Relaxed structures: Immm RbO(011) on R-3m SrZrN2(10-14)

5 cells of RbO(011) on 4 of SrZrN2(10-14), with [31-1] along [3-2-1-1]; the film is strained by +3.8% and −3.6% in the plane and +0.4% along its normal. The learned potential PET-MAD placed the film on the substrate, for up to three pairs of terminations. DFT then relaxed up to 6 Å on each side of the interface, with the rest of the substrate held and the rest of the film rigid, and the same atoms of each slab alone.

The interface (80 N, 40 O, 40 Rb, 40 Sr and 40 Zr atoms), relaxed in r2SCAN+rVV10:
240
Lattice="3.3697 7.0762 0 -10.1092 7.0762 0 0 0 56" pbc="T T F"
Sr -8.425 6.736 7.412
Sr -5.055 6.736 7.412
Sr -1.685 6.736 7.412
Sr 1.685 6.736 7.412
N -0.008 1.75 7.634
N -6.747 8.826 7.634
N -3.377 8.826 7.634
N -0.008 8.826 7.634
Zr -1.683 3.191 7.842
Zr -8.423 10.267 7.842
Zr -5.053 10.267 7.842
Zr -1.683 10.267 7.842
N -6.745 4.767 7.851
N -3.376 4.767 7.851
N -0.006 4.767 7.851
N -6.745 11.843 7.851
N -1.687 3.311 9.922
N -8.426 10.387 9.922
N -5.057 10.387 9.922
N -1.687 10.387 9.922
Zr -6.741 4.92 10.044
Zr -3.371 4.92 10.044
Zr -0.001 4.92 10.044
Zr -6.741 11.996 10.044
Sr 0.001 1.275 10.083
Sr -6.738 8.351 10.083
Sr -3.368 8.351 10.083
Sr 0.001 8.351 10.083
N -8.426 6.377 10.207
N -5.056 6.377 10.207
N -1.687 6.377 10.207
N 1.683 6.377 10.207
N -6.74 4.934 12.338
N -3.37 4.934 12.338
N 0 4.934 12.338
N -6.74 12.01 12.338
Sr -1.685 2.919 12.499
Zr -8.424 6.457 12.499
Zr -5.055 6.457 12.499
Zr -1.685 6.457 12.499
Zr 1.685 6.457 12.499
Sr -8.424 9.995 12.499
Sr -5.055 9.995 12.499
Sr -1.685 9.995 12.499
N 0 0.905 12.661
N -6.74 7.981 12.661
N -3.37 7.981 12.661
N 0 7.981 12.661
N -8.424 6.538 14.775
N -5.055 6.538 14.775
N -1.685 6.538 14.775
N 1.685 6.538 14.775
Zr 0 0.986 14.937
Sr -3.37 4.524 14.937
Sr 0 4.524 14.937
Zr -6.74 8.062 14.937
Zr -3.37 8.062 14.937
Zr 0 8.062 14.937
Sr -6.74 11.6 14.937
Sr -3.37 11.6 14.937
N -1.685 2.51 15.098
N -8.424 9.586 15.098
N -5.055 9.586 15.098
N -1.685 9.586 15.098
N 0 1.067 17.213
N -6.74 8.143 17.213
N -3.37 8.143 17.213
N 0 8.143 17.213
Zr -1.685 2.591 17.374
Sr -8.424 6.129 17.374
Sr -5.055 6.129 17.374
Sr -1.685 6.129 17.374
Sr 1.685 6.129 17.374
Zr -8.424 9.667 17.374
Zr -5.055 9.667 17.374
Zr -1.685 9.667 17.374
N -3.37 4.115 17.535
N 0 4.115 17.535
N -6.74 11.191 17.535
N -3.37 11.191 17.535
N -1.685 2.672 19.65
N -8.424 9.748 19.65
N -5.055 9.748 19.65
N -1.685 9.748 19.65
Sr 0 0.657 19.812
Zr -3.37 4.195 19.812
Zr 0 4.195 19.812
Sr -6.74 7.734 19.812
Sr -3.37 7.734 19.812
Sr 0 7.734 19.812
Zr -6.74 11.272 19.812
Zr -3.37 11.272 19.812
N -5.055 5.719 19.973
N -1.685 5.719 19.973
N 1.685 5.719 19.973
N -5.055 12.796 19.973
N -3.37 4.276 22.088
N 0 4.276 22.088
N -6.74 11.352 22.088
N -3.37 11.352 22.088
Sr -1.685 2.262 22.249
Zr -5.055 5.8 22.249
Zr -1.685 5.8 22.249
Zr 1.685 5.8 22.249
Sr -8.424 9.338 22.249
Sr -5.055 9.338 22.249
Sr -1.685 9.338 22.249
Zr -5.055 12.876 22.249
N 0 0.248 22.41
N -6.74 7.324 22.41
N -3.37 7.324 22.41
N 0 7.324 22.41
N -5.055 5.881 24.525
N -1.685 5.881 24.525
N 1.685 5.881 24.525
N -5.055 12.957 24.525
Zr 0 0.329 24.686
Sr -3.37 3.867 24.686
Sr 0 3.867 24.686
Zr -6.74 7.405 24.686
Zr -3.37 7.405 24.686
Zr 0 7.405 24.686
Sr -6.74 10.943 24.686
Sr -3.37 10.943 24.686
N -1.685 1.853 24.848
N -8.424 8.929 24.848
N -5.055 8.929 24.848
N -1.685 8.929 24.848
N -3.377 7.501 26.941
N 0.003 0.423 26.967
N -6.745 7.492 26.967
N 0.008 7.494 26.991
Zr -1.673 1.878 27.111
Sr -1.72 5.55 27.132
Sr 1.711 5.531 27.094
Zr -8.411 8.928 27.127
Sr -5.041 12.589 27.134
N -0.013 3.507 27.225
Sr -5.063 5.542 27.2
Zr -5.052 8.902 27.171
Zr -1.717 8.94 27.157
N -3.377 3.484 27.274
N -6.726 10.541 27.255
N -3.368 10.526 27.308
N -1.656 2.03 29.314
Zr -3.349 3.558 29.328
Zr 0.015 3.615 29.273
N -8.458 9.139 29.286
Zr -6.755 10.649 29.309
N -5.084 9.062 29.407
N -1.666 9.068 29.368
Zr -3.394 10.623 29.38
N -1.685 5.024 29.613
N 1.698 5.038 29.562
Sr 0.038 7.172 29.639
N -5.064 12.064 29.578
N -5.062 4.974 29.676
Sr 0.038 0.108 29.841
Sr -6.849 7.117 29.974
Sr -3.369 6.993 30.175
O -8.191 7.58 32.113
Rb 0.201 2.711 32.484
Rb -4.615 3.881 32.541
Rb -5.922 12.173 32.547
O -3.363 6.559 32.807
Rb -0.475 6.636 32.831
Rb -5.472 8.447 32.762
O -2.479 2.01 33.273
O -3.827 10.577 33.425
O 1.585 4.927 33.505
O -8.418 7.644 33.608
O -4.18 6.298 34.05
O -0.05 8.922 34.434
O 0.51 4.743 34.533
O -4.852 10.453 34.51
Rb -2.196 4.299 34.785
Rb -6.758 5.732 34.807
Rb 2.112 7.216 34.847
Rb -2.762 8.546 34.827
Rb -7.535 10.048 34.992
Rb -4.103 6.22 37.203
Rb -0.079 9.021 37.227
Rb 0.563 4.829 37.278
Rb -8.821 7.612 37.283
Rb -4.778 10.449 37.267
O -2.078 4.348 37.768
O -6.795 5.763 37.768
O 1.966 7.178 37.768
O -2.752 8.594 37.768
O -7.469 10.009 37.768
O -3.017 4.23 38.942
O -7.735 5.645 38.942
O 1.026 7.06 38.942
O -3.691 8.476 38.942
O -8.409 9.891 38.942
Rb -0.984 2.354 39.472
Rb -1.658 6.6 39.472
Rb -6.376 8.015 39.472
Rb -2.332 10.846 39.472
Rb -7.05 12.261 39.472
Rb -3.049 4.226 41.803
Rb -7.767 5.642 41.803
Rb 0.994 7.057 41.803
Rb -3.723 8.472 41.803
Rb -8.441 9.887 41.803
O -1.02 2.341 42.326
O -1.694 6.587 42.326
O -6.412 8.002 42.326
O -2.368 10.833 42.326
O -7.086 12.248 42.326
O -1.96 2.223 43.501
O 2.083 5.054 43.501
O -2.634 6.469 43.501
O -7.352 7.884 43.501
O -3.308 10.715 43.501
Rb 0.073 0.348 44.03
Rb -0.601 4.594 44.03
Rb -5.319 6.009 44.03
Rb -1.275 8.839 44.03
Rb -5.993 10.255 44.03
Rb -1.956 2.225 46.366
Rb 2.087 5.055 46.366
Rb -2.63 6.47 46.366
Rb -7.348 7.886 46.366
Rb -3.304 10.716 46.366
O 0.101 0.375 46.924
O -0.573 4.621 46.924
O -5.29 6.036 46.924
O -1.247 8.866 46.924
O -5.964 10.281 46.924
O -1.581 4.453 48.038
O -6.298 5.868 48.038
O 2.463 7.283 48.038
O -2.255 8.698 48.038
O -6.972 10.114 48.038
Rb 0.461 2.602 48.621
Rb -4.256 4.018 48.621
Rb -0.213 6.848 48.621
Rb -4.93 8.263 48.621
Rb -5.604 12.509 48.621

The strained slab of Immm RbO(011) alone (40 O and 40 Rb atoms), relaxed in r2SCAN+rVV10:
80
Lattice="3.3697 7.0762 0 -10.1092 7.0762 0 0 0 30.24" pbc="T T F"
Rb 0.188 2.546 7.135
Rb -4.53 3.961 7.133
Rb -0.486 6.792 7.133
Rb -5.204 8.207 7.133
Rb -5.878 12.452 7.135
O -2.461 2.115 7.746
O 1.583 4.946 7.747
O -3.135 6.36 7.745
O -7.852 7.776 7.747
O -3.808 10.606 7.746
O 0.523 4.777 8.799
O -4.195 6.191 8.797
O -8.912 7.607 8.799
O -0.151 9.022 8.798
O -4.868 10.437 8.799
Rb -2.109 4.349 9.4
Rb -6.825 5.764 9.4
Rb 1.935 7.18 9.401
Rb -2.781 8.593 9.4
Rb -7.499 10.01 9.401
Rb 0.588 4.801 11.726
Rb -4.13 6.216 11.726
Rb -8.848 7.631 11.726
Rb -0.087 9.047 11.726
Rb -4.804 10.462 11.726
O -2.09 4.354 12.254
O -6.807 5.769 12.254
O 1.954 7.184 12.254
O -2.764 8.6 12.254
O -7.481 10.015 12.254
O -3.029 4.236 13.429
O -7.747 5.651 13.429
O 1.014 7.066 13.429
O -3.703 8.482 13.429
O -8.421 9.897 13.429
Rb -0.996 2.36 13.959
Rb -1.67 6.606 13.959
Rb -6.388 8.021 13.959
Rb -2.344 10.852 13.959
Rb -7.062 12.267 13.959
Rb -3.061 4.232 16.29
Rb -7.779 5.648 16.29
Rb 0.982 7.063 16.29
Rb -3.735 8.478 16.29
Rb -8.453 9.893 16.29
O -1.032 2.347 16.812
O -1.706 6.593 16.812
O -6.424 8.008 16.812
O -2.38 10.839 16.812
O -7.098 12.254 16.812
O -1.972 2.229 17.987
O 2.071 5.06 17.987
O -2.646 6.475 17.987
O -7.364 7.89 17.987
O -3.32 10.721 17.987
Rb 0.061 0.354 18.517
Rb -0.613 4.6 18.517
Rb -5.331 6.015 18.517
Rb -1.287 8.845 18.517
Rb -6.005 10.261 18.517
Rb -1.968 2.231 20.853
Rb 2.075 5.061 20.853
Rb -2.642 6.476 20.853
Rb -7.36 7.892 20.853
Rb -3.316 10.722 20.853
O 0.089 0.381 21.411
O -0.585 4.627 21.411
O -5.302 6.042 21.411
O -1.259 8.872 21.411
O -5.976 10.287 21.411
O -1.593 4.459 22.524
O -6.31 5.874 22.524
O 2.451 7.289 22.524
O -2.267 8.704 22.524
O -6.984 10.12 22.524
Rb 0.449 2.608 23.108
Rb -4.268 4.024 23.108
Rb -0.224 6.854 23.108
Rb -4.942 8.269 23.108
Rb -5.616 12.515 23.108
